Relaxed crystal structures

Au2Sb3 (R-3m), relaxed in optB86b-vdW:
{"group": "R-3m", "cell": {"a": 4.136, "c": 49.482}, "sites": [["Au", "6c", 0, 0, 0.0512], ["Au", "6c", 0, 0, 0.152], ["Sb", "6c", 0, 0, 0.2525], ["Sb", "6c", 0, 0, 0.3547], ["Sb", "6c", 0, 0, 0.4576]]}

Pt2Te3 (R-3m), relaxed in optB86b-vdW:
{"group": "R-3m", "cell": {"a": 4.038, "c": 51.266}, "sites": [["Pt", "6c", 0, 0, 0.0513], ["Pt", "6c", 0, 0, 0.1526], ["Te", "6c", 0, 0, 0.2548], ["Te", "6c", 0, 0, 0.358], ["Te", "6c", 0, 0, 0.4621]]}

Pd2Te3 (R-3m), relaxed in optB86b-vdW:
{"group": "R-3m", "cell": {"a": 4.057, "c": 50.043}, "sites": [["Pd", "6c", 0, 0, 0.0515], ["Pd", "6c", 0, 0, 0.1531], ["Te", "6c", 0, 0, 0.2541], ["Te", "6c", 0, 0, 0.3576], ["Te", "6c", 0, 0, 0.4621]]}

Pt2S3 (R-3m), relaxed in optB86b-vdW:
{"group": "R-3m", "cell": {"a": 3.595, "c": 48.004}, "sites": [["Pt", "6c", 0, 0, 0.0507], ["Pt", "6c", 0, 0, 0.1487], ["S", "6c", 0, 0, 0.2572], ["S", "6c", 0, 0, 0.3588], ["S", "6c", 0, 0, 0.4602]]}

Pd2Se3 (R-3m), relaxed in optB86b-vdW:
{"group": "R-3m", "cell": {"a": 3.772, "c": 47.702}, "sites": [["Pd", "6c", 0, 0, 0.0506], ["Pd", "6c", 0, 0, 0.1505], ["Se", "6c", 0, 0, 0.2553], ["Se", "6c", 0, 0, 0.3569], ["Se", "6c", 0, 0, 0.4596]]}
